Relaxed crystal structures

Rb2SrBeH6 (Fm-3m), relaxed in r2SCAN:
{"group": "Fm-3m", "cell": {"a": 8.338}, "sites": [["Rb", "8c", 0.25, 0.25, 0.25], ["Sr", "4a", 0, 0, 0], ["Be", "4b", 0.5, 0.5, 0.5], ["H", "24e", 0.2925, 0, 0]]}

Rb2SrBeH6 (Cmc21), relaxed in r2SCAN:
{"group": "Cmc2_1", "cell": {"a": 10.575, "b": 12.773, "c": 5.425}, "sites": [["Rb", "8b", 0.3188, 0.112, 0.72], ["Sr", "4a", 0, 0.1006, 0.2995], ["Be", "4a", 0, 0.2825, 0.7144], ["H", "8b", 0.1398, 0.0177, 0.0149], ["H", "8b", 0.1093, 0.2402, 0.5806], ["H", "4a", 0, 0.2495, 0.9739], ["H", "4a", 0, 0.3983, 0.7019]]}

Rb2SrBeH6 (P21/m), relaxed in r2SCAN:
{"group": "P2_1/m", "cell": {"a": 7.062, "b": 6.772, "c": 7.168, "beta": 96.27}, "sites": [["Rb", "2e", 0.257, 0.25, 0.3271], ["Rb", "2e", 0.7086, 0.25, 0.1925], ["Sr", "2e", 0.9401, 0.25, 0.7493], ["Be", "2e", 0.5297, 0.25, 0.7365], ["H", "2a", 0, 0, 0], ["H", "2c", 0, 0, 0.5], ["H", "2e", 0.3231, 0.25, 0.7295], ["H", "2e", 0.6082, 0.25, 0.5561], ["H", "4f", 0.3771, 0.5834, 0.1675]]}

Rb2SrBeH6 (Pmc21), relaxed in r2SCAN:
{"group": "Pmc2_1", "cell": {"a": 5.922, "b": 14.268, "c": 8.249}, "sites": [["Rb", "2b", 0.5, 0.0597, 0.011], ["Rb", "2a", 0, 0.1115, 0.6757], ["Rb", "2b", 0.5, 0.2156, 0.3484], ["Rb", "2a", 0, 0.3223, 1.0012], ["Sr", "2a", 0, 0.3719, 0.4751], ["Sr", "2b", 0.5, 0.5048, 0.7422], ["Be", "2a", 0, 0.1076, 0.2735], ["Be", "2b", 0.5, 0.2529, 0.743], ["H", "2a", 0, 0.1202, 0.0975], ["H", "2a", 0, 0.1963, 0.3641], ["H", "4c", 0.2016, 0.0541, 0.3201], ["H", "2b", 0.5, 0.2547, 0.9175], ["H", "2b", 0.5, 0.1551, 0.6843], ["H", "4c", 0.2965, 0.3014, 0.6775], ["H", "4c", 0.2568, 0.3651, 0.2646], ["H", "4c", 0.2568, 0.5015, 0.4957]]}

Rb2SrBeH6 (P3), relaxed in r2SCAN:
{"group": "P3", "cell": {"a": 6.157, "c": 31.287}, "sites": [["Sr", "1c", "2/3", "1/3", 0], ["Sr", "1b", "1/3", "2/3", 0.9974], ["Sr", "1a", 0, 0, 0.0574], ["Sr", "1b", "1/3", "2/3", 0.1161], ["Sr", "1c", "2/3", "1/3", 0.1244], ["Sr", "1b", "1/3", "2/3", 0.2331], ["H", "3d", 0.2546, -0.0046, -0.0034], ["H", "3d", 0.5746, -0.006, 0.0575], ["H", "3d", 0.258, 0.0015, 0.1173], ["H", "3d", 0.5291, 0.0009, 0.1868], ["Rb", "1a", 0, 0, 0.1855], ["Rb", "1c", "2/3", "1/3", 0.2687], ["Rb", "1b", "1/3", "2/3", 0.3559], ["Rb", "1a", 0, 0, 0.4288], ["Rb", "1b", "1/3", "2/3", 0.4762], ["Rb", "1c", "2/3", "1/3", 0.5267], ["Rb", "1b", "1/3", "2/3", 0.6024], ["Rb", "1a", 0, 0, 0.6774], ["Rb", "1b", "1/3", "2/3", 0.7255], ["Rb", "1c", "2/3", "1/3", 0.7762], ["Rb", "1b", "1/3", "2/3", 0.8557], ["Rb", "1a", 0, 0, 0.9243], ["Be", "1a", 0, 0, 0.2952], ["Be", "1c", "2/3", "1/3", 0.4067], ["Be", "1a", 0, 0, 0.5417], ["Be", "1c", "2/3", "1/3", 0.657], ["Be", "1a", 0, 0, 0.7902], ["Be", "1c", "2/3", "1/3", 0.9073], ["H", "1a", 0, 0, 0.3406], ["H", "1c", "2/3", "1/3", 0.3604], ["H", "1a", 0, 0, 0.5876], ["H", "1c", "2/3", "1/3", 0.611], ["H", "1a", 0, 0, 0.8359], ["H", "1c", "2/3", "1/3", 0.8619], ["H", "3d", 0.1307, 0.2636, 0.278], ["H", "3d", 0.5368, 0.4632, 0.4233], ["H", "3d", 0.1288, 0.2577, 0.5248], ["H", "3d", 0.5367, 0.4633, 0.673], ["H", "3d", 0.1289, 0.2577, 0.7736], ["H", "3d", 0.5188, 0.4406, 0.9267]]}

Rb2SrBeH6 (Pmc21), relaxed in r2SCAN:
{"group": "Pmc2_1", "cell": {"a": 5.875, "b": 28.533, "c": 8.178}, "sites": [["Rb", "2a", 0, 0.0245, 0.489], ["Rb", "2b", 0.5, 0.0538, 0.855], ["Rb", "2a", 0, 0.1199, 0.1545], ["Rb", "2b", 0.5, 0.1496, 0.5163], ["Be", "2b", 0.5, 0.0569, 0.2528], ["H", "2b", 0.5, 0.0538, 0.4313], ["H", "2b", 0.5, 0.1055, 0.1946], ["H", "4c", 0.2965, 0.0333, 0.1902], ["Be", "2a", 0, 0.1177, 0.7557], ["H", "2a", 0, 0.1208, 0.5781], ["H", "2a", 0, 0.069, 0.8132], ["H", "4c", 0.2034, 0.1413, 0.8191], ["Rb", "2b", 0.5, 0.2019, 0.0094], ["Rb", "2a", 0, 0.2288, 0.6707], ["Rb", "2b", 0.5, 0.2834, 0.336], ["Rb", "2a", 0, 0.338, 0.9946], ["Be", "2a", 0, 0.2292, 0.2646], ["H", "2a", 0, 0.2354, 0.0865], ["H", "2a", 0, 0.2737, 0.3558], ["H", "4c", 0.2026, 0.2028, 0.3115], ["Be", "2b", 0.5, 0.2996, 0.7388], ["H", "2b", 0.5, 0.3, 0.915], ["H", "2b", 0.5, 0.2506, 0.6785], ["H", "4c", 0.295, 0.3235, 0.673], ["Sr", "2a", 0, 0.3598, 0.4757], ["H", "4c", 0.2548, 0.3592, 0.2633], ["Sr", "2b", 0.5, 0.4317, 0.7404], ["Sr", "2b", 0.5, 0.4247, 0.2304], ["H", "4c", 0.2436, 0.4279, 0.5054], ["H", "4c", 0.2556, 0.4271, -0.0242], ["Sr", "2a", 0, 0.4965, -0.01], ["H", "4c", 0.2522, 0.4981, 0.2402]]}

Rb2SrBeH6 (P-1), relaxed in r2SCAN:
{"group": "P-1", "cell": {"a": 7.558, "b": 5.897, "c": 21.662, "alpha": 89.75, "beta": 85.37, "gamma": 89.65}, "sites": [["Rb", "2i", 0.1529, 0.7492, 0.0454], ["Rb", "2i", 0.4948, 0.2488, 0.0887], ["Rb", "2i", 0.9777, 0.2478, 0.1488], ["Rb", "2i", 0.6192, 0.7466, 0.1892], ["Rb", "2i", 0.2474, 0.2483, 0.2753], ["Rb", "2i", 0.9013, 0.7394, 0.3372], ["Sr", "2i", 0.4147, 0.7485, 0.3702], ["Sr", "2i", 0.3766, 0.2365, 0.4737], ["Sr", "2i", 0.8934, 0.2219, 0.4427], ["Be", "2i", 0.7348, 0.7493, 0.0392], ["Be", "2i", 0.1949, 0.7467, 0.1983], ["Be", "2i", 0.6695, 0.2437, 0.2776], ["H", "2i", 0.5422, 0.75, 0.0428], ["H", "2i", 0.8136, 0.7507, 0.9752], ["H", "2i", 0.7972, 0.5466, 0.0699], ["H", "2i", 0.7966, 0.9498, 0.0703], ["H", "2i", 0.0027, 0.7465, 0.1996], ["H", "2i", 0.2552, 0.744, 0.2614], ["H", "2i", 0.2672, 0.5473, 0.1652], ["H", "2i", 0.2662, 0.9481, 0.1658], ["H", "2i", 0.8544, 0.2422, 0.2943], ["H", "2i", 0.6546, 0.2514, 0.2102], ["H", "2i", 0.5766, 0.4491, 0.3013], ["H", "2i", 0.5782, 0.0338, 0.2976], ["H", "2i", 0.1751, 0.0269, 0.3871], ["H", "2i", 0.6234, -0.0127, 0.4225], ["H", "2i", 0.1772, 0.4687, 0.399], ["H", "2i", 0.6211, 0.5063, 0.4312], ["H", "2i", 0.3454, 0.8013, 0.477], ["H", "2i", 0.9138, 0.8012, 0.4748]]}

Rb2SrBeH6 (P1), relaxed in r2SCAN:
{"group": "P1", "cell": {"a": 7.807, "b": 5.984, "c": 27.961, "alpha": 90.15, "beta": 89.22, "gamma": 89.82}, "sites": [["Rb", "1a", 0.485, 0.75, 0.022], ["Rb", "1a", 0.8424, 0.2506, 0.0537], ["Rb", "1a", 0.1578, 0.7511, 0.1238], ["Rb", "1a", 0.5122, 0.2512, 0.1554], ["Rb", "1a", 0.0051, 0.252, 0.2029], ["Rb", "1a", 0.6544, 0.7505, 0.2315], ["Rb", "1a", 0.3053, 0.2544, 0.2982], ["Rb", "1a", 0.9744, 0.7606, 0.3474], ["Rb", "1a", 0.9876, 0.7496, 0.9752], ["Rb", "1a", 0.3482, 0.2492, 0.9434], ["Rb", "1a", 0.6675, 0.7492, 0.8741], ["Rb", "1a", 0.0261, 0.2474, 0.8428], ["Rb", "1a", 0.5232, 0.2486, 0.7919], ["Rb", "1a", 0.1801, 0.7451, 0.7639], ["Rb", "1a", 0.8599, 0.2563, 0.7052], ["Rb", "1a", 0.4802, 0.7733, 0.651], ["Sr", "1a", 0.5033, 0.7589, 0.3704], ["Sr", "1a", 0.4786, 0.2349, 0.4467], ["Sr", "1a", 0.9745, 0.2394, 0.435], ["Sr", "1a", 0.2254, 0.7639, 0.4978], ["Sr", "1a", 0.7303, 0.7608, 0.4936], ["Sr", "1a", 0.2119, 0.273, 0.5715], ["Sr", "1a", 0.7267, 0.2612, 0.5668], ["Sr", "1a", -0.0328, 0.7591, 0.6247], ["Be", "1a", 0.2554, 0.2505, 0.0585], ["Be", "1a", 0.7448, 0.751, 0.118], ["Be", "1a", 0.2367, 0.7512, 0.2404], ["Be", "1a", 0.7198, 0.2506, 0.2978], ["Be", "1a", 0.7603, 0.2494, 0.9388], ["Be", "1a", 0.2546, 0.7483, 0.8782], ["Be", "1a", 0.763, 0.7493, 0.76], ["Be", "1a", 0.2648, 0.266, 0.692], ["H", "1a", 0.4421, 0.2502, 0.0553], ["H", "1a", 0.1925, 0.2508, 0.1082], ["H", "1a", 0.1898, 0.0508, 0.0346], ["H", "1a", 0.1894, 0.4503, 0.0347], ["H", "1a", 0.5582, 0.7514, 0.1219], ["H", "1a", 0.8057, 0.7513, 0.0683], ["H", "1a", 0.8118, 0.5511, 0.1415], ["H", "1a", 0.8114, 0.9503, 0.1419], ["H", "1a", 0.05, 0.7517, 0.2415], ["H", "1a", 0.3083, 0.7478, 0.2893], ["H", "1a", 0.2989, 0.5535, 0.2144], ["H", "1a", 0.2991, 0.951, 0.2155], ["H", "1a", 0.9046, 0.2516, 0.3085], ["H", "1a", 0.6898, 0.2644, 0.2459], ["H", "1a", 0.6321, 0.4493, 0.3182], ["H", "1a", 0.6353, 0.0405, 0.312], ["H", "1a", 0.9468, 0.2489, 0.9419], ["H", "1a", 0.7015, 0.2488, 0.8892], ["H", "1a", 0.6926, 0.0503, 0.9627], ["H", "1a", 0.6924, 0.4496, 0.9627], ["H", "1a", 0.0686, 0.7491, 0.8752], ["H", "1a", 0.3135, 0.748, 0.9277], ["H", "1a", 0.3223, 0.5482, 0.8539], ["H", "1a", 0.3227, 0.9478, 0.8542], ["H", "1a", 0.5765, 0.751, 0.7583], ["H", "1a", 0.8453, 0.742, 0.7124], ["H", "1a", 0.821, 0.5528, 0.7866], ["H", "1a", 0.8229, 0.949, 0.7851], ["H", "1a", 0.4497, 0.2715, 0.6867], ["H", "1a", 0.2109, 0.2247, 0.742], ["H", "1a", 0.1886, 0.4791, 0.6776], ["H", "1a", 0.1921, 0.0846, 0.6612], ["H", "1a", 0.2715, 0.0401, 0.3858], ["H", "1a", 0.7138, 1.008, 0.4055], ["H", "1a", 0.2631, 0.5067, 0.406], ["H", "1a", 0.7093, 0.5127, 0.4203], ["H", "1a", 0.4717, 0.8309, 0.4518], ["H", "1a", -0.0115, 0.8384, 0.4475], ["H", "1a", 0.2117, 0.1711, 0.4869], ["H", "1a", 0.741, 0.1625, 0.4873], ["H", "1a", 0.4683, 0.4752, 0.5193], ["H", "1a", 0.9783, 0.4777, 0.5146], ["H", "1a", 0.4629, 1.0244, 0.5437], ["H", "1a", 0.9845, 0.987, 0.5506], ["H", "1a", 0.2263, 0.6738, 0.5825], ["H", "1a", 0.7196, 0.6521, 0.5804], ["H", "1a", -0.0448, 0.372, 0.6146], ["H", "1a", 0.7464, 0.0284, 0.6331]]}

Rb2SrBeH6 (P21), relaxed in r2SCAN:
{"group": "P2_1", "cell": {"a": 5.929, "b": 7.606, "c": 28.618, "beta": 90.1}, "sites": [["Rb", "2a", 0.0002, 0.485, 0.0227], ["Rb", "2a", 0.5005, 0.8397, 0.0546], ["Rb", "2a", 0.0011, 0.1639, 0.123], ["Rb", "2a", 0.5012, 0.5173, 0.1555], ["Rb", "2a", 0.5019, 0.0148, 0.201], ["Rb", "2a", 0.0017, 0.6619, 0.2309], ["Rb", "2a", 0.5024, 0.3159, 0.2972], ["Rb", "2a", 0.0056, 0.9793, 0.3385], ["Sr", "2a", -0.0018, 0.5038, 0.3692], ["Sr", "2a", 0.5132, 0.4998, 0.4515], ["Sr", "2a", 0.5046, 0.996, 0.4197], ["Sr", "2a", -0.0184, 0.2657, 0.5147], ["Be", "2a", 0.5005, 0.2581, 0.0591], ["Be", "2a", 0.001, 0.7457, 0.1185], ["Be", "2a", 0.0023, 0.2429, 0.2378], ["Be", "2a", 0.501, 0.7356, 0.2973], ["H", "2a", 0.5005, 0.4489, 0.0566], ["H", "2a", 0.501, 0.1941, 0.1074], ["H", "2a", 0.2995, 0.1895, 0.0357], ["H", "2a", 0.7011, 0.1896, 0.0357], ["H", "2a", 0.001, 0.555, 0.1216], ["H", "2a", 0.0006, 0.8083, 0.0701], ["H", "2a", 0.8003, 0.8149, 0.1417], ["H", "2a", 0.202, 0.8149, 0.1417], ["H", "2a", 0.0022, 0.0519, 0.2383], ["H", "2a", 0.0035, 0.3159, 0.2856], ["H", "2a", 0.8021, 0.3071, 0.2133], ["H", "2a", 0.2017, 0.3069, 0.2132], ["H", "2a", 0.501, 0.9242, 0.3093], ["H", "2a", 0.5021, 0.7046, 0.2465], ["H", "2a", 0.7082, 0.65, 0.3143], ["H", "2a", 0.2935, 0.6503, 0.3139], ["H", "2a", 0.2903, 0.2832, 0.3876], ["H", "2a", 0.2427, 0.7242, 0.4098], ["H", "2a", 0.7402, 0.2495, 0.3825], ["H", "2a", 0.7656, 0.739, 0.4104], ["H", "2a", -0.0576, 0.4683, 0.4489], ["H", "2a", 0.2284, 0.0553, 0.4751], ["H", "2a", 0.2382, 0.5191, 0.5177], ["H", "2a", 0.4554, 0.7824, 0.4875]]}

Rb2SrBeH6 (P21), relaxed in r2SCAN:
{"group": "P2_1", "cell": {"a": 6.01, "b": 7.658, "c": 28.306, "beta": 90.19}, "sites": [["Rb", "2a", 0.0003, 0.485, 0.0229], ["Rb", "2a", 0.5009, 0.8408, 0.0549], ["Rb", "2a", 0.0014, 0.1629, 0.1236], ["Rb", "2a", 0.5026, 0.5189, 0.1558], ["Rb", "2a", 0.5023, 0.0208, 0.2015], ["Rb", "2a", 0.0061, 0.6577, 0.2338], ["Rb", "2a", 0.5021, 0.3212, 0.3078], ["Rb", "2a", 0.0028, 0.9851, 0.3283], ["Sr", "2a", 1.0009, 0.4842, 0.4004], ["Sr", "2a", 0.5011, 0.7764, 0.4012], ["Sr", "2a", 0.0039, -0.0086, 0.4661], ["Sr", "2a", 0.5046, 0.2654, 0.4627], ["Be", "2a", 0.5008, 0.2581, 0.0593], ["Be", "2a", 0.002, 0.7457, 0.1195], ["Be", "2a", 0.0005, 0.2491, 0.2369], ["Be", "2a", 0.5073, 0.7444, 0.2972], ["H", "2a", 0.501, 0.4477, 0.0565], ["H", "2a", 0.5013, 0.1948, 0.1082], ["H", "2a", 0.3018, 0.19, 0.0357], ["H", "2a", 0.6991, 0.1898, 0.0357], ["H", "2a", 0.0025, 0.5561, 0.1221], ["H", "2a", 0.0013, 0.809, 0.0706], ["H", "2a", 0.8034, 0.8137, 0.1432], ["H", "2a", 0.2011, 0.8139, 0.1432], ["H", "2a", -0.0006, 0.0596, 0.2327], ["H", "2a", 0.9991, 0.312, 0.2862], ["H", "2a", 0.8027, 0.3175, 0.2132], ["H", "2a", 0.2007, 0.3163, 0.2139], ["H", "2a", 0.4903, 0.9318, 0.3046], ["H", "2a", 0.5092, 0.693, 0.2482], ["H", "2a", 0.7082, 0.6851, 0.3222], ["H", "2a", 0.3203, 0.6636, 0.3225], ["H", "2a", 0.0997, 0.7858, 0.4011], ["H", "2a", 0.6029, 0.4641, 0.3958], ["H", "2a", 0.7138, 0.0564, 0.4048], ["H", "2a", 0.2115, 0.2057, 0.3994], ["H", "2a", 0.9031, 0.3084, 0.4659], ["H", "2a", 0.4004, 0.9503, 0.4679], ["H", "2a", 0.2746, 0.5521, 0.4653], ["H", "2a", 0.7777, 0.6967, 0.4669]]}

Rb2SrBeH6 (C2/m), relaxed in r2SCAN:
{"group": "C2/m", "cell": {"a": 9.931, "b": 9.842, "c": 7.112, "beta": 96.87}, "sites": [["Rb", "8j", 0.0512, 0.2402, 0.2723], ["Sr", "4i", 0.249, 0, 0.9414], ["Be", "4i", 0.2381, 0, 0.5357], ["H", "2a", 0, 0, 0], ["H", "2b", 0, 0.5, 0], ["H", "4e", 0.25, 0.25, 0], ["H", "4i", 0.2321, 0, 0.3302], ["H", "4i", 0.3709, 0, 0.6388], ["H", "8j", 0.1753, 0.1166, 0.6167]]}

Rb2SrBeH6 (Cmc21), relaxed in r2SCAN:
{"group": "Cmc2_1", "cell": {"a": 11.662, "b": 9.706, "c": 6.786}, "sites": [["Rb", "8b", 0.3197, 0.1362, 0.23], ["Sr", "4a", 0, 0.0406, 0.0111], ["Be", "4a", 0, 0.3085, 0.2538], ["H", "8b", 0.1352, 0.9305, 0.2381], ["H", "8b", 0.1041, 0.3715, 0.3225], ["H", "4a", 0, 0.1656, 0.3181], ["H", "4a", 0, 0.2946, 0.0354]]}

Rb2SrBeH6 (P21), relaxed in r2SCAN:
{"group": "P2_1", "cell": {"a": 5.946, "b": 7.724, "c": 28.319, "beta": 89.67}, "sites": [["Rb", "2a", -0.0008, 0.4835, 0.0231], ["Rb", "2a", 0.4985, 0.8398, 0.0548], ["Rb", "2a", -0.0037, 0.16, 0.1239], ["Rb", "2a", 0.4951, 0.5172, 0.157], ["Rb", "2a", 0.4961, 0.0237, 0.1986], ["Rb", "2a", -0.0054, 0.6539, 0.2341], ["Rb", "2a", 0.4962, 0.3375, 0.3088], ["Rb", "2a", 0.0175, 0.485, 0.3881], ["Sr", "2a", 0.02, 0.9932, 0.3334], ["Sr", "2a", 0.4962, 0.787, 0.4068], ["Sr", "2a", 0.0017, 1.0037, 0.4702], ["Sr", "2a", 0.5034, 0.2879, 0.4604], ["Be", "2a", 0.4984, 0.2574, 0.0594], ["Be", "2a", -0.0032, 0.7434, 0.1194], ["Be", "2a", -0.0108, 0.2351, 0.2406], ["Be", "2a", 0.4833, 0.7876, 0.2938], ["H", "2a", 0.4987, 0.4456, 0.0563], ["H", "2a", 0.497, 0.197, 0.1082], ["H", "2a", 0.2983, 0.1889, 0.036], ["H", "2a", 0.6996, 0.1887, 0.0359], ["H", "2a", -0.0029, 0.5549, 0.1228], ["H", "2a", -0.0014, 0.8042, 0.0704], ["H", "2a", 0.7953, 0.8114, 0.1425], ["H", "2a", 0.1962, 0.812, 0.1428], ["H", "2a", -0.0192, 0.0457, 0.2396], ["H", "2a", -0.008, 0.2907, 0.29], ["H", "2a", 0.7922, 0.3074, 0.2171], ["H", "2a", 0.1896, 0.3, 0.2163], ["H", "2a", 0.4327, 0.971, 0.2921], ["H", "2a", 0.4971, 0.7096, 0.2468], ["H", "2a", 0.6966, 0.7599, 0.3187], ["H", "2a", 0.2955, 0.7109, 0.3194], ["H", "2a", 0.089, 0.8233, 0.3983], ["H", "2a", 0.5487, 0.4828, 0.3912], ["H", "2a", 0.7395, 0.0624, 0.3942], ["H", "2a", 0.2422, 0.1569, 0.3879], ["H", "2a", 0.9071, 0.3113, 0.4641], ["H", "2a", 0.4043, 0.9741, 0.4693], ["H", "2a", 0.2962, 0.5913, 0.4689], ["H", "2a", 0.7634, 0.7323, 0.4722]]}

Rb2SrBeH6 (P21), relaxed in r2SCAN:
{"group": "P2_1", "cell": {"a": 6.028, "b": 7.724, "c": 14.256, "beta": 89.84}, "sites": [["Rb", "2a", 0.4987, 0.021, 0.0461], ["Rb", "2a", 0.0025, 0.6598, 0.11], ["Rb", "2a", 0.4995, 0.3268, 0.252], ["Rb", "2a", -0.002, 0.9904, 0.2956], ["Sr", "2a", 0.0062, 0.4933, 0.434], ["Sr", "2a", 0.4979, 0.7733, 0.4472], ["Be", "2a", -0.0034, 0.2532, 0.1139], ["Be", "2a", 0.5009, 0.7472, 0.2367], ["H", "2a", 0.9943, 0.0653, 0.1063], ["H", "2a", 0.9949, 0.3169, 0.2117], ["H", "2a", 0.7993, 0.3209, 0.067], ["H", "2a", 0.197, 0.3187, 0.0678], ["H", "2a", 0.479, 0.9335, 0.2474], ["H", "2a", 0.5031, 0.6907, 0.1399], ["H", "2a", 0.7037, 0.6932, 0.2858], ["H", "2a", 0.3162, 0.6645, 0.2885], ["H", "2a", 0.0991, 0.7974, 0.4416], ["H", "2a", 0.6161, 0.4655, 0.4255], ["H", "2a", 0.7086, 0.0504, 0.4496], ["H", "2a", 0.2126, 0.2121, 0.4306]]}

Rb2SrBeH6 (P-1), relaxed in r2SCAN:
{"group": "P-1", "cell": {"a": 6.071, "b": 9.927, "c": 12.717, "alpha": 112.03, "beta": 102.57, "gamma": 90.83}, "sites": [["Rb", "2i", 0.0687, 0.0183, 0.1473], ["Rb", "2i", 0.1927, 0.8427, 0.3813], ["Rb", "2i", 0.2589, 0.3085, 0.5174], ["Rb", "2i", 0.3648, 0.7082, 0.7337], ["Sr", "2i", 0.061, 0.4216, 0.103], ["Sr", "2i", 0.4859, 0.2752, 0.9137], ["Be", "2i", 0.1828, 0.5032, 0.3502], ["Be", "2i", 0.3364, 0.0036, 0.6784], ["H", "2i", 0.0307, 0.4535, 0.6996], ["H", "2i", 0.1094, 0.9262, 0.6237], ["H", "2i", 0.1228, 0.7044, 0.128], ["H", "2i", 0.1555, 0.3439, 0.2989], ["H", "2i", 0.2199, 0.7813, 0.9466], ["H", "2i", 0.2455, 0.5722, 0.475], ["H", "2i", 0.2788, 0.4871, 0.9788], ["H", "2i", 0.2846, 0.2201, 0.0438], ["H", "2i", 0.3397, 0.1545, 0.6851], ["H", "2i", 0.3483, 0.5459, 0.297], ["H", "2i", 0.3989, 0.0124, 0.7975], ["H", "2i", 0.4967, 0.0736, 0.3819]]}
